Relaxed structures from a DFT study of an interstitial O2 molecule in amorphous InGaZnO4 of low density (5.24 g/cm³)

They can include metastable forms and reference structures, such as a clean host or a free molecule. Learned potentials proposed many of the starting structures, and made any amorphous part.

A periodic cell (Ga24In24O98Zn24, net moment 2 μB), relaxed in r2SCAN:
170
Lattice="13.3354 0 0 0 13.3354 0 0 0 13.3354" pbc="T T T"
Ga 11.083 1.259 0.137
O 13.19 5.112 0.121
O 6.192 8.965 0.162
In 12.875 9.681 0.25
O 9.323 1.843 0.389
O 6.701 0.529 0.54
O 4.601 3.329 0.51
O 4.436 11.329 0.539
Ga 8.975 3.635 0.607
Ga 5.57 4.918 0.605
In 1.079 6.664 0.599
O 3.096 6.978 0.645
Zn 7.353 7.384 0.562
O 10.908 9.964 0.834
Zn 5.007 13.072 0.848
Zn 0.111 3.412 0.885
O 7.179 3.949 1.049
Zn 6.074 2.27 1.161
Ga 2.003 0.913 1.299
O 10.512 7.013 1.261
O 1.758 2.712 1.49
O 8.799 12.347 1.505
O 11.525 0.228 1.644
O 0.081 8.195 1.632
In 5.599 10.072 1.777
O 3.679 0.558 1.955
In 10.734 11.638 1.984
O 12.084 2.892 2.215
In 3.371 3.774 2.19
O 9.519 4.315 2.252
O 4.881 5.304 2.314
O 7.626 6.745 2.367
O 10.402 7.457 2.375
O 12.917 10.789 2.434
O 4.03 8.922 2.493
O 0.774 0.352 2.622
O 1.949 5.439 2.64
In 7.514 0.069 2.692
Zn 7.688 4.862 2.844
In 3.634 6.89 2.76
Ga 12.484 1.237 2.858
O 2.47 11.453 3.017
O 5.904 11.958 2.953
O 6.219 1.638 3.058
Ga 11.064 4.14 3.184
Ga 13.193 9.069 3.233
O 6.88 9.359 3.327
Ga 0.744 11.951 3.265
O 12.314 5.529 3.385
Ga 2.976 9.795 3.692
In 4.052 12.7 3.783
Ga 0.681 4.96 3.887
Ga 7.556 7.739 3.899
O 10.407 11.363 4.018
O 1.456 8.921 4.136
O 3.977 3.139 4.151
O 0.731 3.194 4.422
O 6.925 4.099 4.448
Ga 5.762 2.7 4.486
O 12.027 8.576 4.52
O 12.012 1.047 4.599
O 8.191 0.234 4.746
O 4.167 10.607 4.838
In 6.5 10.752 4.792
O 10.855 3.624 4.896
O 3.523 7.237 4.859
O 9.034 8.223 4.922
Zn 10.427 9.608 4.892
Zn 12.112 6.676 4.952
O 2.916 0.385 5.143
O 0.283 11.9 5.061
O 6.593 6.79 5.229
In 2.434 2.357 5.264
Ga 9.498 12.358 5.268
Zn 12.443 2.742 5.518
O 0.68 5.894 5.517
Zn 1.767 7.597 5.611
O 8.297 11.107 5.848
Ga 12.423 13.099 5.806
Ga 7.193 5.137 5.936
O 5.628 12.404 5.855
O 8.982 5.474 6.02
Ga 6.926 0.314 6.205
O 5.962 1.919 6.184
Zn 1.739 12.641 6.189
In 4.978 7.71 6.27
Ga 9.418 7.188 6.414
O 6.217 9.51 6.538
O 10.793 12.711 6.544
Zn 10.469 4.371 6.616
O 11.22 6.814 6.675
In 4.433 10.79 6.938
O 0.309 0.442 7.023
O 10.415 9.634 7
O 1.821 2.914 7.122
Zn 0.723 4.623 7.07
O 0.914 8.316 7.187
O 12.331 3.604 7.291
In 8.194 9.789 7.435
O 3.668 8.886 7.486
O 6.961 4.34 7.586
In 12.16 8.469 7.596
O 2.547 11.666 7.587
O 7.747 0.123 7.837
O 8.399 7.773 7.841
Zn 11.117 11.299 7.812
O 5.233 6.449 7.904
Zn 1.398 10.139 8.005
Ga 1.012 1.639 8.225
In 5.797 2.486 8.298
O 9.861 3.567 8.319
O 12.797 10.419 8.334
O 1.592 5.323 8.648
Ga 8.261 4.193 8.949
Ga 11.639 3.092 9.039
Zn 3.863 5.468 8.984
In 6.889 6.903 9.007
O 4.834 11.092 8.988
O 5.2 0.584 9.116
In 8.915 1.241 9.143
In 1.495 7.38 9.063
O 4.37 3.658 9.181
O 2.363 1.087 9.345
O 7.987 10.753 9.267
In 3.442 12.721 9.279
O 12.763 7.587 9.424
In 6.514 12.348 9.544
O 10.851 1.462 9.593
O 13.325 2.268 9.592
O 7.479 2.641 9.588
In 4.167 8.904 9.582
O 1.975 9.414 9.739
O 10.796 11.807 9.665
O 8.171 5.671 10.015
O 3.326 6.99 10.005
Zn 3.076 2.736 10.14
Zn 0.715 4.301 10.054
O 6.176 8.463 10.124
O 12.115 4.491 10.19
Zn 12.509 10.778 10.253
Ga 9.203 11.547 10.43
Zn 11.664 0.097 10.648
O 8.243 13.182 10.681
O 0.006 12.471 10.772
Ga 12.319 7.782 11.164
O 3.075 12.11 11.271
O 1.817 3.412 11.352
O 6.034 11.388 11.453
Zn 0.592 1.96 11.643
Zn 9.141 6.298 11.598
In 7.101 9.543 11.644
O 11.768 9.534 11.574
Zn 1.894 9.226 11.675
O 11.053 6.709 11.82
O 3.871 9.247 11.778
Ga 1.354 12.306 11.996
O 8.8 10.823 12.055
Ga 4.349 11.023 12.086
In 11.616 4.686 12.167
O 0.552 7.885 12.217
O 10.611 13.236 12.315
O 8.528 8.009 12.369
O 9.571 4.558 12.507
Zn 9.977 9.321 12.639
O 12.295 2.48 12.738
O 1.156 10.674 12.808
O 1.359 0.553 12.934
O 5.929 6.336 12.925
Zn 4.516 7.714 12.877
In 8.522 13.195 12.882

A periodic cell (Ga24In24O98Zn24, net moment 2 μB), relaxed in HSE06:
170
Lattice="13.3354 0 0 0 13.3354 0 0 0 13.3354" pbc="T T T"
Ga 11.078 1.272 0.14
O 13.194 5.115 0.12
O 6.189 8.967 0.188
In 12.86 9.725 0.257
O 9.322 1.873 0.375
O 6.684 0.552 0.525
O 4.592 3.343 0.54
O 4.468 11.319 0.531
Ga 8.973 3.658 0.612
Ga 5.554 4.926 0.626
In 1.065 6.681 0.562
Zn 7.343 7.377 0.575
O 3.065 6.999 0.681
O 10.897 10.008 0.815
Zn 4.998 13.077 0.821
Zn 0.109 3.42 0.901
O 7.178 3.972 1.049
Zn 6.081 2.291 1.166
Ga 2.001 0.925 1.291
O 10.54 7.004 1.257
O 1.765 2.718 1.5
O 8.769 12.392 1.491
O 11.499 0.229 1.645
O 0.062 8.206 1.585
In 5.596 10.07 1.794
O 3.67 0.539 1.939
In 10.685 11.657 1.967
O 12.086 2.883 2.228
In 3.364 3.785 2.212
O 9.519 4.309 2.261
O 4.856 5.322 2.322
O 10.416 7.457 2.349
O 7.628 6.755 2.389
O 12.927 10.78 2.416
O 4.051 8.915 2.525
O 0.76 0.337 2.586
In 7.487 0.071 2.701
O 1.959 5.427 2.681
In 3.611 6.892 2.785
Ga 12.477 1.222 2.852
Zn 7.692 4.869 2.855
O 2.464 11.434 2.999
O 5.888 11.966 2.97
O 6.234 1.657 3.058
Ga 11.057 4.121 3.197
Ga 13.205 9.063 3.2
Ga 0.743 11.945 3.242
O 6.877 9.375 3.344
O 12.305 5.5 3.418
Ga 2.982 9.793 3.701
In 4.019 12.692 3.75
Ga 0.68 4.954 3.907
Ga 7.556 7.753 3.913
O 10.388 11.358 3.987
O 1.469 8.886 4.093
O 3.979 3.131 4.157
O 0.74 3.196 4.448
Ga 5.766 2.7 4.495
O 6.92 4.107 4.461
O 12.036 8.576 4.476
O 12.032 1.032 4.592
O 8.188 0.224 4.741
O 4.143 10.642 4.848
In 6.491 10.764 4.801
O 10.823 3.579 4.895
O 3.539 7.248 4.88
O 9.043 8.212 4.927
Zn 10.441 9.6 4.883
Zn 12.124 6.691 4.959
O 0.305 11.904 5.039
O 2.921 0.393 5.115
O 6.606 6.791 5.241
Ga 9.505 12.354 5.25
In 2.444 2.359 5.272
Zn 12.437 2.734 5.511
O 0.68 5.898 5.524
Zn 1.768 7.597 5.61
O 8.301 11.109 5.827
Ga 12.444 13.087 5.796
O 5.655 12.378 5.907
Ga 7.192 5.137 5.952
O 8.977 5.481 6.091
Ga 6.935 0.31 6.212
O 5.949 1.899 6.18
Zn 1.761 12.641 6.178
In 4.999 7.705 6.281
Ga 9.434 7.197 6.429
O 6.226 9.508 6.522
O 10.813 12.689 6.513
Zn 10.412 4.287 6.618
O 11.234 6.865 6.674
In 4.446 10.783 6.947
O 0.321 0.424 7.016
O 10.431 9.65 6.99
O 1.809 2.9 7.117
Zn 0.7 4.613 7.076
O 0.922 8.332 7.187
O 12.303 3.585 7.294
In 8.206 9.811 7.409
O 3.712 8.88 7.496
O 6.96 4.277 7.565
In 12.171 8.486 7.608
O 2.561 11.663 7.582
O 7.745 0.18 7.848
O 8.425 7.816 7.85
Zn 11.117 11.309 7.821
O 5.317 6.447 7.901
Zn 1.399 10.147 8.022
Ga 1.011 1.624 8.22
In 5.807 2.461 8.298
O 9.828 3.529 8.343
O 12.796 10.423 8.348
O 1.556 5.329 8.645
Ga 8.231 4.193 8.948
Ga 11.631 3.068 9.045
Zn 3.938 5.467 8.979
In 6.932 6.968 9.021
In 1.504 7.373 9.047
O 4.829 11.096 8.99
O 5.2 0.576 9.132
In 8.896 1.27 9.17
O 4.375 3.641 9.151
O 7.986 10.813 9.203
O 2.37 1.071 9.325
In 3.447 12.713 9.277
O 12.778 7.601 9.416
In 6.504 12.346 9.549
O 10.834 1.446 9.592
O 13.319 2.246 9.58
O 7.457 2.652 9.62
In 4.171 8.903 9.587
O 1.993 9.396 9.732
O 10.782 11.79 9.679
Zn 0.709 4.294 10.045
O 8.172 5.684 9.992
O 3.345 6.986 9.951
Zn 3.089 2.717 10.127
O 6.183 8.491 10.136
O 12.106 4.451 10.206
Zn 12.496 10.781 10.264
Ga 9.174 11.551 10.419
Zn 11.633 0.082 10.658
O 8.228 13.187 10.698
O 13.323 12.472 10.8
Ga 12.341 7.774 11.157
O 1.825 3.403 11.327
O 3.073 12.096 11.266
O 6.031 11.369 11.443
Zn 0.599 1.964 11.641
Zn 9.152 6.296 11.588
O 11.794 9.516 11.595
Zn 1.892 9.225 11.668
In 7.089 9.531 11.684
O 11.069 6.701 11.79
O 3.872 9.239 11.78
O 8.791 10.776 12.011
Ga 1.357 12.306 11.994
Ga 4.351 11.012 12.081
In 11.623 4.691 12.169
O 0.588 7.843 12.166
O 10.581 13.255 12.328
O 8.522 7.992 12.384
O 9.59 4.572 12.523
Zn 9.98 9.315 12.621
O 12.302 2.476 12.752
O 1.143 10.672 12.796
O 1.383 0.552 12.925
O 5.905 6.34 12.945
Zn 4.496 7.715 12.91
In 8.506 13.268 12.883

A periodic cell (Ga24In24O98Zn24, charge -1, net moment 1 μB), relaxed in r2SCAN:
170
Lattice="13.3354 0 0 0 13.3354 0 0 0 13.3354" pbc="T T T"
O 13.242 5.086 0.123
Ga 11.082 1.252 0.153
O 6.165 8.919 0.168
In 12.913 9.711 0.291
O 9.328 1.824 0.396
O 6.731 0.47 0.511
O 4.639 3.297 0.516
O 4.429 11.316 0.523
Ga 9.012 3.622 0.586
Ga 5.603 4.886 0.619
In 1.12 6.651 0.579
O 3.14 6.918 0.644
Zn 7.332 7.341 0.658
Zn 0.14 3.379 0.876
O 10.935 9.905 0.925
Zn 5.021 13.049 0.86
Zn 6.133 2.23 1.117
O 7.217 3.921 1.055
Ga 2.031 0.89 1.313
O 1.788 2.69 1.491
O 8.815 12.286 1.482
O 0.166 8.201 1.62
O 11.524 0.232 1.676
In 5.562 10.044 1.762
O 3.7 0.529 1.979
In 10.759 11.632 1.988
O 12.125 2.896 2.227
In 3.397 3.754 2.182
O 9.575 4.314 2.227
O 4.907 5.279 2.326
O 7.683 6.689 2.415
O 12.95 10.785 2.433
O 3.982 8.904 2.482
In 7.532 0.039 2.645
O 0.787 0.343 2.628
O 1.983 5.418 2.649
In 3.653 6.863 2.769
Ga 12.504 1.239 2.87
Zn 7.758 4.809 2.866
O 5.909 11.93 2.93
O 6.241 1.613 3.027
O 2.482 11.441 3.036
Ga 11.109 4.164 3.175
Ga 13.205 9.049 3.218
O 6.824 9.305 3.315
Ga 0.761 11.947 3.283
O 12.355 5.551 3.371
Ga 2.962 9.772 3.71
In 4.073 12.679 3.816
Ga 0.708 4.956 3.889
Ga 7.54 7.711 3.908
O 10.439 11.379 4.021
O 3.989 3.113 4.137
O 1.428 8.945 4.196
O 0.764 3.192 4.428
O 6.945 4.059 4.445
O 11.973 8.522 4.409
Ga 5.773 2.674 4.455
O 12.034 1.063 4.612
O 8.199 0.235 4.706
O 4.164 10.579 4.843
In 6.485 10.727 4.766
O 10.917 3.659 4.894
O 3.514 7.245 4.867
O 9.03 8.245 4.875
Zn 10.452 9.609 4.862
Zn 12.154 6.677 4.97
O 2.892 0.361 5.146
O 0.267 11.896 5.068
O 6.578 6.743 5.218
In 2.461 2.343 5.273
Ga 9.493 12.355 5.252
Zn 12.478 2.749 5.531
O 0.699 5.887 5.525
Zn 1.766 7.609 5.658
O 8.275 11.114 5.808
O 5.612 12.403 5.803
Ga 12.409 13.098 5.809
Ga 7.217 5.102 5.934
O 9.007 5.452 5.866
Ga 6.921 0.309 6.154
O 5.928 1.898 6.152
Zn 1.723 12.624 6.208
Ga 9.419 7.154 6.317
In 4.994 7.665 6.283
O 6.203 9.491 6.507
O 10.775 12.72 6.54
Zn 10.502 4.415 6.605
O 11.211 6.809 6.675
O 10.43 9.655 6.935
In 4.425 10.741 6.939
O 0.287 0.406 7.052
O 1.83 2.884 7.127
Zn 0.75 4.609 7.075
O 0.849 8.289 7.222
O 12.373 3.595 7.303
In 8.21 9.751 7.368
O 3.666 8.829 7.485
O 7.044 4.28 7.575
O 2.53 11.614 7.58
O 8.316 7.712 7.67
In 12.07 8.447 7.725
O 7.687 0.242 7.809
Zn 11.125 11.303 7.807
O 5.292 6.404 7.909
Zn 1.356 10.106 8.021
Ga 0.993 1.626 8.229
In 5.884 2.422 8.292
O 9.944 3.73 8.338
O 12.768 10.397 8.392
O 1.619 5.294 8.651
Ga 8.305 4.175 8.989
Zn 3.916 5.431 8.981
In 6.947 6.909 9.022
O 4.814 11.06 8.984
Ga 11.65 3.146 9.062
O 4.422 3.609 9.136
In 1.492 7.346 9.083
O 7.928 10.861 9.077
O 5.192 0.564 9.171
In 8.929 1.131 9.205
O 2.352 1.047 9.325
In 3.433 12.683 9.269
O 12.765 7.539 9.482
O 13.324 2.267 9.604
O 7.548 2.61 9.611
In 4.165 8.867 9.588
O 10.806 11.927 9.628
In 6.5 12.322 9.578
O 10.831 1.546 9.655
O 1.983 9.383 9.736
O 9.982 9.291 9.771
O 3.34 6.945 9.993
Zn 3.126 2.682 10.091
Zn 0.768 4.277 10.078
O 8.159 5.642 10.066
O 12.179 4.52 10.228
O 6.15 8.413 10.154
O 9.024 8.482 10.205
Zn 12.471 10.827 10.295
Ga 9.253 11.289 10.305
Zn 11.658 0.137 10.665
O 8.276 13.055 10.663
O 0.02 12.502 10.799
Ga 12.334 7.813 11.214
O 1.883 3.349 11.333
O 3.106 12.079 11.267
O 6.08 11.282 11.451
Zn 0.613 1.935 11.644
Zn 9.177 6.356 11.604
Zn 1.899 9.225 11.678
In 7.183 9.424 11.662
O 11.865 9.578 11.681
O 3.867 9.21 11.78
O 11.088 6.759 11.947
O 8.843 10.781 12.035
Ga 1.389 12.298 12
Ga 4.385 10.975 12.074
In 11.64 4.714 12.193
O 0.613 7.84 12.195
O 10.657 13.209 12.349
O 9.601 4.556 12.49
O 8.562 7.948 12.614
Zn 9.999 9.282 12.734
O 12.32 2.455 12.751
O 1.202 10.676 12.829
In 8.56 13.043 12.819
O 1.404 0.539 12.944
O 5.952 6.3 12.938
Zn 4.538 7.678 12.866

A periodic cell (Ga24In24O98Zn24, charge -1, net moment 1 μB), relaxed in HSE06:
170
Lattice="13.3354 0 0 0 13.3354 0 0 0 13.3354" pbc="T T T"
O 13.233 5.086 0.132
Ga 11.073 1.261 0.153
O 6.17 8.926 0.195
In 12.878 9.81 0.308
O 9.323 1.845 0.376
O 6.707 0.489 0.501
O 4.622 3.315 0.537
In 1.102 6.67 0.504
O 4.456 11.296 0.523
Ga 9 3.635 0.594
Ga 5.586 4.896 0.64
O 3.1 6.95 0.685
Zn 7.335 7.34 0.665
Zn 5.009 13.043 0.841
Zn 0.133 3.383 0.895
O 10.907 9.983 0.901
Zn 6.126 2.25 1.11
O 7.208 3.941 1.054
Ga 2.028 0.895 1.308
O 1.789 2.689 1.498
O 0.118 8.213 1.517
O 8.771 12.334 1.486
O 11.5 0.231 1.673
In 5.572 10.043 1.785
O 3.688 0.503 1.97
In 10.692 11.668 1.988
O 12.118 2.879 2.237
In 3.382 3.765 2.199
O 9.562 4.303 2.238
O 4.878 5.296 2.332
O 7.686 6.704 2.431
O 12.967 10.769 2.414
O 4.028 8.889 2.526
O 0.771 0.318 2.593
In 7.493 0.057 2.661
O 1.99 5.398 2.696
In 3.621 6.861 2.799
Ga 12.498 1.22 2.862
Zn 7.751 4.821 2.876
O 6.249 1.647 3.023
O 2.478 11.415 3.03
O 5.891 11.943 2.95
Ga 11.089 4.131 3.188
Ga 13.225 9.019 3.154
O 6.85 9.338 3.329
Ga 0.762 11.933 3.268
O 12.333 5.506 3.403
Ga 2.976 9.762 3.719
In 4.041 12.667 3.798
Ga 0.698 4.94 3.907
Ga 7.557 7.733 3.916
O 10.433 11.383 4.004
O 3.976 3.109 4.139
O 1.456 8.861 4.108
O 11.991 8.517 4.343
O 0.758 3.182 4.449
Ga 5.764 2.691 4.46
O 6.928 4.082 4.461
O 12.052 1.033 4.601
O 8.198 0.237 4.702
Zn 10.483 9.602 4.848
In 6.485 10.748 4.775
O 10.859 3.582 4.886
O 3.543 7.241 4.897
O 9.062 8.23 4.867
O 4.144 10.607 4.859
Zn 12.156 6.69 4.961
O 2.891 0.369 5.123
O 0.29 11.886 5.053
O 6.609 6.758 5.229
Ga 9.506 12.366 5.241
In 2.462 2.346 5.283
Zn 12.459 2.73 5.52
O 0.69 5.882 5.526
Zn 1.774 7.588 5.651
O 8.282 11.137 5.793
O 5.637 12.389 5.845
Ga 12.433 13.08 5.8
Ga 7.209 5.109 5.96
O 9.003 5.454 5.955
O 5.893 1.885 6.134
Ga 6.924 0.325 6.151
Zn 1.747 12.619 6.204
Ga 9.444 7.164 6.328
In 5.031 7.672 6.293
O 6.227 9.503 6.493
O 10.796 12.711 6.519
Zn 10.415 4.281 6.607
O 11.235 6.876 6.659
O 10.458 9.687 6.919
O 0.302 0.387 7.043
In 4.455 10.743 6.953
O 1.801 2.876 7.119
Zn 0.696 4.601 7.083
O 0.882 8.3 7.216
O 12.32 3.563 7.301
In 8.238 9.794 7.345
O 3.731 8.834 7.495
O 7.048 4.206 7.557
O 2.557 11.613 7.579
O 8.356 7.776 7.667
In 12.105 8.477 7.701
O 7.654 0.389 7.819
Zn 11.138 11.32 7.819
O 5.421 6.412 7.897
Zn 1.383 10.101 8.032
Ga 0.99 1.611 8.224
In 5.911 2.376 8.292
O 9.888 3.642 8.366
O 12.79 10.41 8.389
O 1.527 5.299 8.654
Ga 8.264 4.18 9
Zn 4.059 5.43 8.972
In 7.021 7.003 9.039
O 7.948 10.939 9.024
O 4.819 11.067 8.994
Ga 11.632 3.107 9.071
O 4.437 3.585 9.091
In 1.489 7.325 9.087
O 5.192 0.551 9.207
In 8.897 1.195 9.25
O 2.364 1.035 9.297
In 3.44 12.677 9.273
O 12.76 7.573 9.453
O 13.313 2.237 9.592
In 4.173 8.857 9.592
In 6.488 12.319 9.612
O 10.815 1.513 9.665
O 7.508 2.642 9.684
O 2.009 9.353 9.729
O 10.811 11.896 9.651
O 9.95 9.314 9.786
O 3.373 6.924 9.908
O 8.178 5.671 10.042
Zn 3.138 2.676 10.065
Zn 0.744 4.262 10.074
O 12.147 4.468 10.247
O 6.16 8.446 10.174
O 9.01 8.516 10.206
Zn 12.474 10.811 10.295
Ga 9.232 11.315 10.308
Zn 11.635 0.109 10.68
O 8.262 13.075 10.677
O 0.007 12.486 10.833
Ga 12.361 7.792 11.198
O 1.886 3.334 11.303
O 3.107 12.06 11.264
O 6.073 11.272 11.459
Zn 0.623 1.931 11.646
Zn 9.19 6.355 11.614
Zn 1.893 9.206 11.67
In 7.174 9.428 11.705
O 11.907 9.548 11.702
O 3.867 9.194 11.784
O 11.107 6.749 11.924
O 0.696 7.713 12.045
O 8.823 10.783 12.024
Ga 1.397 12.289 11.998
Ga 4.381 10.954 12.077
In 11.642 4.716 12.2
O 10.626 13.217 12.365
O 9.615 4.572 12.518
O 8.564 7.949 12.621
Zn 9.996 9.294 12.719
O 12.329 2.441 12.766
O 1.197 10.659 12.814
In 8.539 13.094 12.828
O 1.429 0.527 12.939
Zn 4.522 7.684 12.912
O 5.931 6.309 12.963

A periodic cell (Ga24In24O98Zn24, charge -2), relaxed in r2SCAN:
170
Lattice="13.3354 0 0 0 13.3354 0 0 0 13.3354" pbc="T T T"
Ga 11.052 1.229 0.098
O 6.093 8.913 0.147
O 13.217 5.055 0.209
In 1.101 6.671 0.263
In 12.969 9.993 0.316
O 9.307 1.808 0.405
O 6.683 0.481 0.534
O 4.611 3.278 0.544
O 4.377 11.313 0.541
Ga 9.001 3.608 0.606
Ga 5.555 4.881 0.62
O 3.093 6.848 0.62
Zn 7.259 7.332 0.588
O 10.932 10.04 0.657
Zn 4.986 13.04 0.849
Zn 0.138 3.351 0.933
O 7.199 3.933 1.044
Zn 6.123 2.241 1.138
Ga 1.997 0.86 1.316
O 0.18 8.247 1.368
O 1.778 2.654 1.547
O 8.741 12.281 1.49
O 11.491 0.188 1.621
In 5.512 10.026 1.754
In 10.666 11.613 1.942
O 3.66 0.486 1.992
O 12.09 2.857 2.242
In 3.405 3.711 2.241
O 9.549 4.285 2.26
O 4.909 5.277 2.337
O 7.679 6.706 2.365
O 3.941 8.864 2.443
O 12.89 10.744 2.426
O 0.734 0.274 2.6
In 7.475 0.027 2.669
In 3.591 6.829 2.742
Ga 12.454 1.184 2.845
O 2.053 5.321 2.773
Zn 7.719 4.827 2.857
O 5.876 11.907 2.937
O 6.238 1.632 3.044
Ga 13.192 8.926 3.06
O 2.435 11.363 3.08
Ga 11.101 4.14 3.19
O 12.373 5.512 3.346
O 6.805 9.299 3.29
Ga 0.722 11.891 3.291
Ga 2.94 9.677 3.728
In 4.028 12.619 3.814
Ga 0.705 4.902 3.92
Ga 7.528 7.704 3.881
O 10.36 11.324 3.966
O 1.373 8.825 4.091
O 4.01 3.083 4.194
O 11.905 8.458 4.222
Ga 5.797 2.66 4.502
O 0.745 3.14 4.465
O 6.942 4.071 4.46
O 11.972 1.043 4.582
O 8.168 0.199 4.712
O 3.496 7.328 4.842
Zn 10.455 9.574 4.839
O 4.161 10.515 4.826
In 6.49 10.695 4.766
O 10.94 3.697 4.933
Zn 12.132 6.659 4.916
O 8.98 8.273 4.888
O 2.868 0.339 5.132
O 0.235 11.877 5.072
O 6.561 6.759 5.202
Ga 9.471 12.317 5.232
In 2.457 2.322 5.305
O 0.673 5.864 5.535
Zn 12.459 2.708 5.561
Zn 1.742 7.573 5.665
O 9 5.512 5.841
O 5.579 12.38 5.781
Ga 12.384 13.094 5.792
Ga 7.221 5.131 5.94
O 8.245 11.114 5.855
Ga 6.914 0.245 6.192
O 5.991 1.877 6.191
Zn 1.684 12.631 6.211
Ga 9.39 7.207 6.349
In 4.974 7.691 6.271
O 6.216 9.488 6.526
O 10.756 12.7 6.483
Zn 10.577 4.564 6.598
O 11.203 6.847 6.605
O 10.421 9.665 6.918
In 4.433 10.76 6.922
O 0.277 0.51 6.968
Zn 0.775 4.634 7.11
O 1.894 2.925 7.161
O 0.868 8.27 7.218
O 12.445 3.562 7.332
In 8.193 9.777 7.448
O 3.664 8.871 7.472
O 2.539 11.632 7.549
O 7.077 4.339 7.599
In 12.117 8.517 7.626
O 7.675 0.073 7.837
O 8.367 7.739 7.789
O 5.274 6.385 7.852
Zn 1.431 10.04 7.928
Zn 11.049 11.336 7.869
Ga 0.967 1.685 8.216
O 12.814 10.537 8.223
In 5.931 2.436 8.318
O 10.068 3.997 8.352
O 1.648 5.315 8.686
Zn 3.875 5.434 8.938
Ga 8.385 4.173 8.976
In 6.897 6.852 9.022
O 4.814 11.077 8.961
Ga 11.67 3.24 9.105
O 4.457 3.622 9.143
O 5.193 0.586 9.174
In 9.029 0.944 9.186
In 3.438 12.705 9.234
O 2.331 1.051 9.281
O 7.913 10.711 9.271
O 10.404 12.484 9.322
In 1.395 7.31 9.35
O 12.633 7.54 9.353
O 7.69 2.544 9.474
O 13.307 2.246 9.632
In 4.122 8.881 9.589
In 6.481 12.302 9.606
O 1.954 9.408 9.701
O 10.749 1.796 9.856
Zn 3.147 2.657 10.05
O 3.389 6.949 9.98
O 10.662 10.099 10.034
Zn 0.834 4.321 10.147
O 8.16 5.639 10.08
O 6.141 8.415 10.123
Zn 12.652 10.775 10.155
O 12.268 4.576 10.283
Ga 9.28 11.397 10.371
Zn 11.635 0.224 10.593
O 10.42 8.826 10.731
O 8.143 13.093 10.734
O 13.273 12.51 10.805
Ga 12.194 7.841 11.097
O 3.06 12.127 11.22
O 1.937 3.325 11.335
O 5.926 11.295 11.464
Zn 0.599 1.969 11.638
Zn 9.19 6.32 11.63
O 0.807 7.339 11.63
Zn 1.661 9.246 11.636
In 7.066 9.504 11.645
O 12.829 9.539 11.618
O 3.729 9.2 11.778
Ga 1.36 12.341 11.974
O 11.109 6.747 12.058
O 8.722 10.835 12.078
Ga 4.23 10.959 12.097
In 11.657 4.709 12.231
O 10.597 13.202 12.284
O 9.608 4.54 12.517
O 8.421 7.931 12.462
Zn 9.879 9.247 12.631
O 12.313 2.449 12.772
Zn 4.448 7.662 12.811
In 8.493 13.059 12.837
O 1.376 0.575 12.931
O 5.868 6.283 12.913
O 1.405 10.803 12.975
